Relaxed structures: I4/mcm Ta2Ni(101) on P21/c NdS2(100)

4 cells of Ta2Ni(101) on 3 of NdS2(100), with [10-1] along [001]; the film is strained by +2.6% and −1.8% in the plane and +0.0% along its normal. The learned potential PET-MAD placed the film on the substrate, for up to three pairs of terminations. DFT then relaxed up to 6 Å on each side of the interface, with the rest of the substrate held and the rest of the film rigid, and the same atoms of each slab alone.

The interface (36 Nd, 28 Ni, 72 S and 56 Ta atoms), relaxed in r2SCAN+rVV10:
192
Lattice="0 8.0378 0 -12.1055 0 0 0 0 50.4" pbc="T T F"
S -11.03 1.015 7.123
S -6.995 1.015 7.123
S -2.96 1.015 7.123
S -11.161 5.035 7.126
S -7.126 5.035 7.126
S -3.091 5.035 7.126
Nd -8.905 2.971 7.958
Nd -4.87 2.971 7.958
Nd -0.835 2.971 7.958
Nd -9.251 6.991 7.957
Nd -5.216 6.991 7.957
Nd -1.181 6.991 7.957
S -8.695 0.851 10.241
S -4.66 0.851 10.241
S -0.625 0.851 10.241
S -10.71 3.16 10.198
S -6.675 3.16 10.198
S -2.639 3.16 10.198
S -9.464 4.869 10.241
S -5.429 4.869 10.241
S -1.394 4.869 10.241
S -11.486 7.18 10.199
S -7.451 7.18 10.199
S -3.416 7.18 10.199
Nd -10.938 1.036 12.509
Nd -6.903 1.036 12.509
Nd -2.868 1.036 12.509
Nd -11.255 5.054 12.509
Nd -7.22 5.054 12.509
Nd -3.185 5.054 12.509
S -9.034 3.005 13.249
S -4.999 3.005 13.249
S -0.964 3.005 13.249
S -9.124 7.024 13.249
S -5.089 7.024 13.249
S -1.054 7.024 13.249
S -11.052 1.003 15.404
S -7.016 1.003 15.404
S -2.981 1.003 15.404
S -11.142 5.022 15.404
S -7.106 5.022 15.404
S -3.071 5.022 15.404
Nd -8.92 2.973 16.145
Nd -4.885 2.973 16.145
Nd -0.85 2.973 16.145
Nd -9.238 6.992 16.145
Nd -5.203 6.992 16.145
Nd -1.167 6.992 16.145
S -8.697 0.858 18.396
S -4.662 0.858 18.396
S -0.626 0.858 18.396
S -10.714 3.153 18.356
S -6.679 3.153 18.356
S -2.644 3.153 18.356
S -9.461 4.877 18.396
S -5.426 4.877 18.396
S -1.391 4.877 18.396
S -11.479 7.172 18.356
S -7.444 7.172 18.356
S -3.409 7.172 18.356
Nd -10.938 1.038 20.607
Nd -6.903 1.038 20.607
Nd -2.868 1.038 20.607
Nd -11.255 5.057 20.607
Nd -7.22 5.057 20.607
Nd -3.185 5.057 20.607
S -9.034 3.008 21.348
S -4.999 3.008 21.348
S -0.964 3.008 21.348
S -9.124 7.027 21.348
S -5.089 7.027 21.348
S -1.054 7.027 21.348
S -11.052 1.006 23.503
S -7.016 1.006 23.503
S -2.981 1.006 23.503
S -11.142 5.025 23.503
S -7.106 5.025 23.503
S -3.071 5.025 23.503
Nd -8.92 2.976 24.243
Nd -4.885 2.976 24.243
Nd -0.85 2.976 24.243
Nd -9.238 6.995 24.243
Nd -5.203 6.995 24.243
Nd -1.167 6.995 24.243
S -0.633 0.874 26.44
S -6.7 3.134 26.435
S -11.46 7.176 26.424
S -10.694 3.175 26.518
S -2.611 3.192 26.526
S -5.435 4.886 26.481
S -7.46 7.156 26.523
S -8.676 0.884 26.555
S -4.733 0.877 26.593
S -9.459 4.913 26.564
S -1.369 4.92 26.572
S -3.486 7.186 26.556
Nd -10.858 1.049 28.57
Nd -7.319 4.976 28.606
Nd -2.786 1.212 28.688
Nd -3.283 5.149 28.736
Nd -6.877 0.947 28.798
Nd -11.319 5.153 28.78
S -1.122 7.12 29.15
S -5.079 3.06 29.241
S -0.655 2.926 29.633
S -9.22 7.092 29.683
S -8.83 2.867 29.875
S -5.436 6.756 29.88
Ta -10.86 2.717 31.445
Ni -8.477 1.237 31.491
Ta -4.491 2.726 31.522
Ta -7.609 6.69 31.503
Ta -1.355 6.866 31.502
Ni -5.505 5.178 31.57
Ni -2.544 1.155 31.691
Ni -11.561 5.249 31.751
Ta -1.544 3.588 31.976
Ta -10.564 7.65 32.009
Ta -7.626 3.672 32.086
Ta -4.505 7.675 32.051
Ta -6.45 1.203 33.179
Ta -3.41 5.223 33.198
Ta -0.396 1.195 33.271
Ta -9.479 5.226 33.287
Ni -5.496 3.697 33.546
Ni -8.523 7.75 33.534
Ni -11.567 3.687 33.599
Ni -2.453 7.686 33.6
Ta -9.482 2.122 33.868
Ta -6.406 6.121 33.912
Ta -3.379 2.117 33.99
Ta -0.364 6.143 34.009
Ta -7.574 3.722 35.131
Ta -1.492 3.745 35.137
Ta -4.54 7.757 35.131
Ta -10.554 7.768 35.151
Ni -5.488 2.177 35.448
Ni -11.527 2.172 35.478
Ni -8.484 6.207 35.458
Ni -2.469 6.181 35.474
Ta -7.54 0.608 35.814
Ta -1.498 0.597 35.83
Ta -10.576 4.628 35.834
Ta -4.519 4.612 35.812
Ta -9.457 2.229 37.03
Ta -3.404 2.229 37.03
Ta -6.43 6.248 37.03
Ta -0.377 6.248 37.03
Ni -11.51 0.666 37.376
Ni -5.457 0.666 37.376
Ni -8.483 4.685 37.376
Ni -2.431 4.685 37.376
Ta -6.425 3.123 37.727
Ta -0.372 3.123 37.727
Ta -9.451 7.142 37.727
Ta -3.398 7.142 37.727
Ta -7.521 0.69 38.904
Ta -1.468 0.69 38.904
Ta -10.547 4.708 38.904
Ta -4.495 4.708 38.904
Ni -8.489 3.148 39.269
Ni -2.436 3.148 39.269
Ni -11.515 7.167 39.269
Ni -5.463 7.167 39.269
Ta -10.57 1.597 39.604
Ta -4.517 1.597 39.604
Ta -7.543 5.616 39.604
Ta -1.491 5.616 39.604
Ta -6.421 3.207 40.827
Ta -0.368 3.207 40.827
Ta -9.447 7.226 40.827
Ta -3.394 7.226 40.827
Ni -8.492 1.602 41.132
Ni -2.439 1.602 41.132
Ni -11.518 5.621 41.132
Ni -5.465 5.621 41.132
Ta -6.433 0.04 41.499
Ta -0.38 0.04 41.499
Ta -9.459 4.059 41.499
Ta -3.406 4.059 41.499
Ta -10.588 1.626 42.575
Ta -4.536 1.626 42.575
Ta -7.562 5.645 42.575
Ta -1.509 5.645 42.575
Ni -8.556 0.048 43.062
Ni -2.504 0.048 43.062
Ni -11.583 4.067 43.062
Ni -5.53 4.067 43.062
Ta -7.523 2.437 43.188
Ta -1.47 2.437 43.188
Ta -10.55 6.456 43.188
Ta -4.497 6.456 43.188

The strained slab of I4/mcm Ta2Ni(101) alone (28 Ni and 56 Ta atoms), relaxed in r2SCAN+rVV10:
84
Lattice="0 8.0378 0 -12.1055 0 0 0 0 25.6" pbc="T T F"
Ta -10.639 2.8 6.961
Ta -4.587 2.8 6.961
Ta -7.612 6.82 6.961
Ta -1.56 6.82 6.961
Ni -8.588 1.192 7.071
Ni -2.535 1.193 7.071
Ni -11.614 5.211 7.07
Ni -5.561 5.211 7.071
Ta -7.606 3.621 7.554
Ta -1.553 3.621 7.554
Ta -10.632 7.639 7.555
Ta -4.58 7.64 7.555
Ta -6.46 1.186 8.646
Ta -0.407 1.186 8.646
Ta -9.487 5.205 8.646
Ta -3.434 5.205 8.646
Ni -11.563 3.66 9.017
Ni -5.51 3.66 9.017
Ni -8.537 7.679 9.017
Ni -2.484 7.679 9.017
Ta -9.478 2.079 9.328
Ta -3.425 2.079 9.328
Ta -6.452 6.098 9.328
Ta -0.399 6.098 9.328
Ta -7.581 3.7 10.559
Ta -1.529 3.7 10.559
Ta -10.608 7.719 10.559
Ta -4.555 7.719 10.559
Ni -11.56 2.132 10.896
Ni -5.507 2.132 10.896
Ni -8.533 6.151 10.896
Ni -2.481 6.151 10.896
Ta -7.564 0.556 11.249
Ta -1.511 0.556 11.249
Ta -10.591 4.575 11.25
Ta -4.538 4.575 11.25
Ta -9.482 2.179 12.454
Ta -3.43 2.179 12.454
Ta -6.456 6.197 12.454
Ta -0.403 6.197 12.454
Ni -11.536 0.615 12.8
Ni -5.483 0.615 12.8
Ni -8.509 4.634 12.8
Ni -2.457 4.634 12.8
Ta -6.45 3.073 13.15
Ta -0.398 3.073 13.15
Ta -9.477 7.092 13.15
Ta -3.424 7.092 13.15
Ta -7.547 0.639 14.327
Ta -1.494 0.639 14.327
Ta -10.573 4.658 14.327
Ta -4.521 4.658 14.327
Ni -8.515 3.097 14.692
Ni -2.462 3.097 14.692
Ni -11.541 7.116 14.692
Ni -5.488 7.116 14.692
Ta -10.596 1.547 15.028
Ta -4.543 1.547 15.028
Ta -7.569 5.566 15.028
Ta -1.516 5.566 15.028
Ta -6.447 3.157 16.251
Ta -0.394 3.157 16.251
Ta -9.473 7.176 16.251
Ta -3.42 7.176 16.251
Ni -8.518 1.552 16.556
Ni -2.465 1.552 16.556
Ni -11.544 5.571 16.556
Ni -5.491 5.571 16.556
Ta -9.485 4.008 16.922
Ta -3.432 4.008 16.922
Ta -6.458 8.027 16.922
Ta -0.406 8.027 16.922
Ta -10.614 1.575 17.999
Ta -4.562 1.575 17.999
Ta -7.588 5.594 17.999
Ta -1.535 5.594 17.999
Ni -11.609 4.016 18.486
Ni -5.556 4.016 18.486
Ni -8.582 8.035 18.486
Ni -2.53 8.035 18.486
Ta -7.549 2.387 18.612
Ta -1.496 2.387 18.612
Ta -10.575 6.406 18.612
Ta -4.523 6.406 18.612

The interface (36 Nd, 28 Ni, 72 S and 56 Ta atoms), relaxed in r2SCAN+rVV10:
192
Lattice="0 8.0378 0 -12.1055 0 0 0 0 50.4" pbc="T T F"
S -11.03 1.015 6.905
S -6.995 1.015 6.905
S -2.96 1.015 6.905
S -11.161 5.035 6.907
S -7.126 5.035 6.907
S -3.091 5.035 6.907
Nd -8.905 2.971 7.74
Nd -4.87 2.971 7.74
Nd -0.835 2.971 7.74
Nd -9.251 6.991 7.739
Nd -5.216 6.991 7.739
Nd -1.181 6.991 7.739
S -8.695 0.851 10.023
S -4.66 0.851 10.023
S -0.625 0.851 10.023
S -10.71 3.16 9.979
S -6.675 3.16 9.979
S -2.639 3.16 9.979
S -9.464 4.869 10.022
S -5.429 4.869 10.022
S -1.394 4.869 10.022
S -11.486 7.18 9.981
S -7.451 7.18 9.981
S -3.416 7.18 9.981
Nd -10.938 1.036 12.29
Nd -6.903 1.036 12.29
Nd -2.868 1.036 12.29
Nd -11.255 5.054 12.29
Nd -7.22 5.054 12.29
Nd -3.185 5.054 12.29
S -9.034 3.005 13.031
S -4.999 3.005 13.031
S -0.964 3.005 13.031
S -9.124 7.024 13.031
S -5.089 7.024 13.031
S -1.054 7.024 13.031
S -11.052 1.003 15.185
S -7.016 1.003 15.185
S -2.981 1.003 15.185
S -11.142 5.022 15.185
S -7.106 5.022 15.185
S -3.071 5.022 15.185
Nd -8.92 2.973 15.926
Nd -4.885 2.973 15.926
Nd -0.85 2.973 15.926
Nd -9.238 6.992 15.926
Nd -5.203 6.992 15.926
Nd -1.167 6.992 15.926
S -10.714 3.153 18.137
S -6.679 3.153 18.137
S -2.644 3.153 18.137
S -11.479 7.172 18.137
S -7.444 7.172 18.137
S -3.409 7.172 18.137
S -8.697 0.858 18.178
S -4.662 0.858 18.178
S -0.626 0.858 18.178
S -9.461 4.877 18.178
S -5.426 4.877 18.178
S -1.391 4.877 18.178
Nd -10.938 1.038 20.389
Nd -6.903 1.038 20.389
Nd -2.868 1.038 20.389
Nd -11.255 5.057 20.389
Nd -7.22 5.057 20.389
Nd -3.185 5.057 20.389
S -9.034 3.008 21.13
S -4.999 3.008 21.13
S -0.964 3.008 21.13
S -9.124 7.027 21.13
S -5.089 7.027 21.13
S -1.054 7.027 21.13
S -11.052 1.006 23.284
S -7.016 1.006 23.284
S -2.981 1.006 23.284
S -11.142 5.025 23.284
S -7.106 5.025 23.284
S -3.071 5.025 23.284
Nd -8.92 2.976 24.025
Nd -4.885 2.976 24.025
Nd -0.85 2.976 24.025
Nd -9.238 6.995 24.025
Nd -5.203 6.995 24.025
Nd -1.167 6.995 24.025
S -11.454 7.156 26.145
S -7.372 7.234 26.126
S -8.57 0.925 26.23
S -0.632 0.874 26.205
S -10.841 3.167 26.157
S -6.665 3.151 26.228
S -9.654 4.931 26.208
S -5.369 4.87 26.248
S -2.602 3.153 26.445
S -3.437 7.197 26.416
S -4.59 0.939 26.505
S -1.438 4.923 26.534
Nd -7.501 5.142 28.098
Nd -10.712 0.966 28.163
Nd -6.806 1.189 28.645
Nd -2.511 1.175 28.645
Nd -11.355 4.925 28.648
Nd -3.467 5.138 28.673
S -9.081 3.026 29.026
S -5.619 6.807 29.131
S -0.683 7.233 29.148
S -9.023 7.154 29.6
S -5.691 3.542 29.709
S -0.205 2.639 29.843
Ni -1.963 3.744 30.632
Ni -7.889 3.801 30.711
Ni -11.067 7.61 30.666
Ni -4.773 8.007 30.68
Ta -10.088 2.31 31.226
Ta -4.125 2.346 31.177
Ta -7.015 6.381 31.22
Ta -1.163 6.257 31.298
Ta -9.135 7.872 32.244
Ta -0.03 3.817 32.302
Ta -6.083 3.891 32.365
Ta -3.06 7.884 32.399
Ni -8.081 2.231 32.613
Ni -2.053 2.203 32.589
Ni -11.144 6.196 32.593
Ni -5.039 6.293 32.62
Ta -6.078 0.724 32.844
Ta -9.098 4.705 32.839
Ta -3.082 4.695 32.847
Ta -0.025 0.632 32.881
Ta -10.211 2.252 34.126
Ta -7.184 6.308 34.125
Ta -4.147 2.28 34.157
Ta -1.134 6.253 34.175
Ni -8.14 0.71 34.481
Ni -2.072 0.71 34.525
Ni -11.159 4.712 34.489
Ni -5.11 4.749 34.517
Ta -10.211 7.169 34.828
Ta -7.193 3.162 34.881
Ta -1.14 3.152 34.864
Ta -4.176 7.189 34.909
Ta -6.09 0.764 36.025
Ta -0.009 0.754 36.021
Ta -9.114 4.779 36.018
Ta -3.047 4.779 36.026
Ni -11.162 3.216 36.398
Ni -5.11 3.216 36.398
Ni -8.136 7.235 36.398
Ni -2.083 7.235 36.398
Ta -9.104 1.654 36.749
Ta -3.051 1.654 36.749
Ta -6.077 5.673 36.749
Ta -0.025 5.673 36.749
Ta -7.178 3.246 37.952
Ta -1.125 3.246 37.952
Ta -10.204 7.265 37.952
Ta -4.152 7.265 37.952
Ni -11.172 1.678 38.29
Ni -5.119 1.678 38.29
Ni -8.146 5.697 38.29
Ni -2.093 5.697 38.29
Ta -7.181 0.124 38.631
Ta -1.129 0.124 38.631
Ta -10.208 4.143 38.631
Ta -4.155 4.143 38.631
Ta -9.098 1.72 39.816
Ta -3.046 1.72 39.816
Ta -6.072 5.739 39.816
Ta -0.019 5.739 39.816
Ni -11.168 0.153 40.199
Ni -5.116 0.153 40.199
Ni -8.142 4.171 40.199
Ni -2.089 4.171 40.199
Ta -6.054 2.608 40.501
Ta -0.001 2.608 40.501
Ta -9.08 6.627 40.501
Ta -3.027 6.627 40.501
Ta -7.13 0.138 41.83
Ta -1.077 0.138 41.83
Ta -10.157 4.157 41.83
Ta -4.104 4.157 41.83
Ni -8.131 2.626 42.084
Ni -2.078 2.626 42.084
Ni -11.158 6.645 42.084
Ni -5.105 6.645 42.084
Ta -10.115 1.093 42.329
Ta -4.062 1.093 42.329
Ta -7.089 5.112 42.329
Ta -1.036 5.112 42.329
Ta -6.071 2.621 43.289
Ta -0.018 2.621 43.289
Ta -9.097 6.64 43.289
Ta -3.044 6.64 43.289

The strained slab of I4/mcm Ta2Ni(101) alone (28 Ni and 56 Ta atoms), relaxed in r2SCAN+rVV10:
84
Lattice="0 8.0378 0 -12.1055 0 0 0 0 25.6" pbc="T T F"
Ni -8.15 3.919 6.531
Ni -2.097 3.918 6.531
Ni -11.177 7.938 6.531
Ni -5.123 7.938 6.531
Ta -10.273 2.292 7.057
Ta -4.22 2.292 7.057
Ta -7.247 6.311 7.057
Ta -1.194 6.31 7.057
Ta -6.195 3.856 8.086
Ta -0.142 3.855 8.087
Ta -9.221 7.875 8.086
Ta -3.168 7.874 8.087
Ni -8.187 2.254 8.315
Ni -2.134 2.254 8.315
Ni -11.213 6.273 8.315
Ni -5.161 6.273 8.315
Ta -6.182 0.742 8.596
Ta -0.129 0.741 8.596
Ta -9.208 4.761 8.597
Ta -3.156 4.76 8.596
Ta -10.284 2.32 9.892
Ta -4.231 2.32 9.893
Ta -7.257 6.339 9.892
Ta -1.205 6.338 9.892
Ni -8.225 0.754 10.239
Ni -2.172 0.754 10.239
Ni -11.252 4.773 10.239
Ni -5.199 4.773 10.239
Ta -7.271 3.174 10.617
Ta -1.218 3.174 10.617
Ta -10.297 7.192 10.617
Ta -4.244 7.193 10.617
Ta -6.146 0.787 11.765
Ta -0.093 0.787 11.765
Ta -9.172 4.806 11.765
Ta -3.12 4.806 11.765
Ni -11.237 3.251 12.139
Ni -5.184 3.251 12.139
Ni -8.211 7.27 12.139
Ni -2.158 7.27 12.139
Ta -9.178 1.69 12.49
Ta -3.126 1.69 12.49
Ta -6.152 5.709 12.49
Ta -0.099 5.709 12.49
Ta -7.253 3.282 13.693
Ta -1.2 3.282 13.693
Ta -10.279 7.301 13.693
Ta -4.226 7.301 13.693
Ni -11.246 1.714 14.03
Ni -5.194 1.714 14.03
Ni -8.22 5.733 14.03
Ni -2.167 5.733 14.03
Ta -7.256 0.159 14.372
Ta -1.203 0.159 14.372
Ta -10.282 4.178 14.372
Ta -4.229 4.178 14.372
Ta -9.173 1.755 15.557
Ta -3.12 1.755 15.557
Ta -6.147 5.774 15.557
Ta -0.094 5.774 15.557
Ni -11.243 0.188 15.94
Ni -5.19 0.188 15.94
Ni -8.217 4.207 15.94
Ni -2.164 4.207 15.94
Ta -6.128 2.643 16.242
Ta -0.076 2.643 16.242
Ta -9.155 6.662 16.242
Ta -3.102 6.662 16.242
Ta -7.205 0.174 17.571
Ta -1.152 0.174 17.571
Ta -10.231 4.192 17.571
Ta -4.178 4.192 17.571
Ni -8.206 2.662 17.825
Ni -2.153 2.662 17.825
Ni -11.232 6.681 17.825
Ni -5.179 6.681 17.825
Ta -10.19 1.129 18.07
Ta -4.137 1.129 18.07
Ta -7.163 5.148 18.07
Ta -1.111 5.148 18.07
Ta -6.145 2.657 19.03
Ta -0.093 2.657 19.03
Ta -9.172 6.676 19.03
Ta -3.119 6.676 19.03

The interface (36 Nd, 28 Ni, 72 S and 56 Ta atoms), relaxed in r2SCAN+rVV10:
192
Lattice="0 8.0378 0 -12.1055 0 0 0 0 50.4" pbc="T T F"
S -11.03 1.015 6.696
S -6.995 1.015 6.696
S -2.96 1.015 6.696
S -11.161 5.035 6.698
S -7.126 5.035 6.698
S -3.091 5.035 6.698
Nd -8.905 2.971 7.53
Nd -4.87 2.971 7.53
Nd -0.835 2.971 7.53
Nd -9.251 6.991 7.529
Nd -5.216 6.991 7.529
Nd -1.181 6.991 7.529
S -8.695 0.851 9.813
S -4.66 0.851 9.813
S -0.625 0.851 9.813
S -10.71 3.16 9.77
S -6.675 3.16 9.77
S -2.639 3.16 9.77
S -9.464 4.869 9.813
S -5.429 4.869 9.813
S -1.394 4.869 9.813
S -11.486 7.18 9.771
S -7.451 7.18 9.771
S -3.416 7.18 9.771
Nd -10.938 1.036 12.081
Nd -6.903 1.036 12.081
Nd -2.868 1.036 12.081
Nd -11.255 5.054 12.081
Nd -7.22 5.054 12.081
Nd -3.185 5.054 12.081
S -9.034 3.005 12.822
S -4.999 3.005 12.822
S -0.964 3.005 12.822
S -9.124 7.024 12.822
S -5.089 7.024 12.822
S -1.054 7.024 12.822
S -11.052 1.003 14.976
S -7.016 1.003 14.976
S -2.981 1.003 14.976
S -11.142 5.022 14.976
S -7.106 5.022 14.976
S -3.071 5.022 14.976
Nd -8.92 2.973 15.717
Nd -4.885 2.973 15.717
Nd -0.85 2.973 15.717
Nd -9.238 6.992 15.717
Nd -5.203 6.992 15.717
Nd -1.167 6.992 15.717
S -10.714 3.153 17.928
S -6.679 3.153 17.928
S -2.644 3.153 17.928
S -11.479 7.172 17.928
S -7.444 7.172 17.928
S -3.409 7.172 17.928
S -8.697 0.858 17.969
S -4.662 0.858 17.969
S -0.626 0.858 17.969
S -9.461 4.877 17.969
S -5.426 4.877 17.969
S -1.391 4.877 17.969
Nd -10.938 1.038 20.18
Nd -6.903 1.038 20.18
Nd -2.868 1.038 20.18
Nd -11.255 5.057 20.18
Nd -7.22 5.057 20.18
Nd -3.185 5.057 20.18
S -9.034 3.008 20.92
S -4.999 3.008 20.92
S -0.964 3.008 20.92
S -9.124 7.027 20.92
S -5.089 7.027 20.92
S -1.054 7.027 20.92
S -11.052 1.006 23.075
S -7.016 1.006 23.075
S -2.981 1.006 23.075
S -11.142 5.025 23.075
S -7.106 5.025 23.075
S -3.071 5.025 23.075
Nd -8.92 2.976 23.815
Nd -4.885 2.976 23.815
Nd -0.85 2.976 23.815
Nd -9.238 6.995 23.815
Nd -5.203 6.995 23.815
Nd -1.167 6.995 23.815
S -2.654 3.129 26.038
S -3.397 7.148 26.043
S -7.432 7.197 26.012
S -8.686 0.899 26.06
S -4.651 0.86 26.08
S -10.704 3.221 26.09
S -6.633 3.153 26.103
S -9.454 4.945 26.131
S -5.353 4.881 26.123
S -1.44 4.901 26.11
S -0.697 0.898 26.18
S -11.549 7.211 26.157
Nd -10.816 1.257 28.234
Nd -7.268 5.153 28.192
Nd -6.857 1.022 28.265
Nd -2.906 0.991 28.297
Nd -3.262 4.925 28.318
Nd -11.388 5.223 28.314
S -0.946 3.015 28.841
S -9.182 7.113 28.846
S -5.045 6.99 28.977
S -8.759 3.017 29.105
S -4.952 2.805 29.46
S -1.487 6.823 29.495
Ta -7.028 3.199 30.999
Ta -3.705 7.246 31.056
Ta -0.558 3.224 31.189
Ta -9.487 7.319 31.214
Ta -4.523 1.78 31.847
Ta -1.423 5.793 31.898
Ta -10.518 1.783 32.056
Ta -7.485 5.773 32.09
Ni -2.618 3.396 32.333
Ni -11.613 7.411 32.376
Ni -5.603 7.412 32.425
Ni -8.705 3.396 32.542
Ta -7.592 0.889 32.622
Ta -1.581 0.913 32.647
Ta -10.673 4.92 32.602
Ta -4.593 4.963 32.618
Ta -6.473 3.357 33.894
Ta -3.468 7.399 33.919
Ta -0.476 3.375 33.972
Ta -9.526 7.361 33.995
Ni -11.611 0.909 34.235
Ni -5.555 0.928 34.211
Ni -2.536 4.947 34.195
Ni -8.588 4.931 34.292
Ta -3.497 2.453 34.535
Ta -6.516 6.448 34.647
Ta -0.466 6.5 34.578
Ta -9.561 2.433 34.706
Ta -7.588 0.858 35.796
Ta -1.583 0.859 35.761
Ta -10.659 4.883 35.784
Ta -4.571 4.872 35.774
Ni -5.542 2.433 36.141
Ni -2.529 6.438 36.144
Ni -11.636 2.415 36.169
Ni -8.585 6.439 36.185
Ta -7.631 3.984 36.503
Ta -1.578 3.984 36.503
Ta -10.657 8.003 36.503
Ta -4.604 8.003 36.503
Ta -9.558 2.387 37.707
Ta -3.505 2.387 37.707
Ta -6.532 6.406 37.707
Ta -0.479 6.406 37.707
Ni -11.611 3.951 38.053
Ni -5.558 3.951 38.053
Ni -8.585 7.97 38.053
Ni -2.532 7.97 38.053
Ta -6.526 1.493 38.404
Ta -0.473 1.493 38.404
Ta -9.552 5.512 38.404
Ta -3.5 5.512 38.404
Ta -7.637 3.919 39.576
Ta -1.584 3.919 39.576
Ta -10.663 7.938 39.576
Ta -4.61 7.938 39.576
Ni -8.59 1.477 39.947
Ni -2.537 1.477 39.947
Ni -11.616 5.496 39.947
Ni -5.564 5.496 39.947
Ta -10.657 3.036 40.271
Ta -4.605 3.036 40.271
Ta -7.631 7.055 40.271
Ta -1.578 7.055 40.271
Ta -6.569 1.491 41.587
Ta -0.517 1.491 41.587
Ta -9.596 5.51 41.587
Ta -3.543 5.51 41.587
Ni -8.585 2.997 41.854
Ni -2.532 2.997 41.854
Ni -11.611 7.016 41.854
Ni -5.559 7.016 41.854
Ta -9.575 0.531 42.092
Ta -3.522 0.531 42.092
Ta -6.548 4.55 42.092
Ta -0.496 4.55 42.092
Ta -10.616 3.008 43.135
Ta -4.563 3.008 43.135
Ta -7.589 7.026 43.135
Ta -1.536 7.026 43.135
Ni -11.545 0.674 43.627
Ni -5.492 0.674 43.627
Ni -8.518 4.693 43.627
Ni -2.466 4.693 43.627

The strained slab of I4/mcm Ta2Ni(101) alone (28 Ni and 56 Ta atoms), relaxed in r2SCAN+rVV10:
84
Lattice="0 8.0378 0 -12.1055 0 0 0 0 25.6" pbc="T T F"
Ta -6.531 3.446 6.568
Ta -0.478 3.446 6.568
Ta -9.557 7.465 6.568
Ta -3.504 7.465 6.568
Ta -10.568 1.903 7.517
Ta -4.516 1.903 7.517
Ta -7.542 5.922 7.517
Ta -1.489 5.922 7.517
Ni -8.589 3.449 7.748
Ni -2.536 3.449 7.748
Ni -11.615 7.468 7.748
Ni -5.562 7.468 7.748
Ta -7.598 0.96 7.989
Ta -1.545 0.96 7.989
Ta -10.624 4.979 7.989
Ta -4.571 4.979 7.989
Ta -6.494 3.391 9.325
Ta -0.441 3.391 9.325
Ta -9.52 7.41 9.325
Ta -3.468 7.41 9.325
Ni -11.606 0.946 9.643
Ni -5.553 0.946 9.643
Ni -8.579 4.965 9.643
Ni -2.527 4.965 9.643
Ta -9.525 2.536 10.033
Ta -3.472 2.536 10.033
Ta -6.499 6.555 10.033
Ta -0.446 6.555 10.033
Ta -7.619 0.909 11.194
Ta -1.567 0.909 11.194
Ta -10.646 4.928 11.194
Ta -4.593 4.928 11.194
Ni -11.611 2.459 11.557
Ni -5.559 2.459 11.556
Ni -8.585 6.478 11.557
Ni -2.533 6.478 11.557
Ta -10.649 0.002 11.907
Ta -4.596 0.002 11.907
Ta -7.622 4.021 11.907
Ta -1.57 4.021 11.907
Ta -9.55 2.424 13.111
Ta -3.497 2.424 13.111
Ta -6.523 6.443 13.111
Ta -0.471 6.443 13.111
Ni -11.603 3.988 13.456
Ni -5.55 3.988 13.456
Ni -8.576 8.007 13.456
Ni -2.524 8.007 13.456
Ta -6.518 1.53 13.807
Ta -0.465 1.53 13.807
Ta -9.544 5.549 13.807
Ta -3.491 5.549 13.807
Ta -7.628 3.956 14.979
Ta -1.576 3.956 14.979
Ta -10.655 7.974 14.979
Ta -4.602 7.974 14.979
Ni -8.582 1.514 15.35
Ni -2.529 1.514 15.35
Ni -11.608 5.533 15.35
Ni -5.555 5.533 15.35
Ta -10.649 3.073 15.674
Ta -4.596 3.073 15.674
Ta -7.623 7.091 15.674
Ta -1.57 7.091 15.674
Ta -6.561 1.528 16.99
Ta -0.508 1.528 16.99
Ta -9.587 5.547 16.99
Ta -3.535 5.547 16.99
Ni -8.577 3.033 17.258
Ni -2.524 3.033 17.258
Ni -11.603 7.052 17.258
Ni -5.55 7.052 17.258
Ta -9.566 0.568 17.496
Ta -3.514 0.568 17.496
Ta -6.54 4.587 17.496
Ta -0.487 4.587 17.496
Ta -10.607 3.045 18.538
Ta -4.554 3.045 18.538
Ta -7.581 7.063 18.538
Ta -1.528 7.063 18.538
Ni -11.536 0.711 19.031
Ni -5.484 0.711 19.031
Ni -8.51 4.73 19.031
Ni -2.457 4.73 19.031
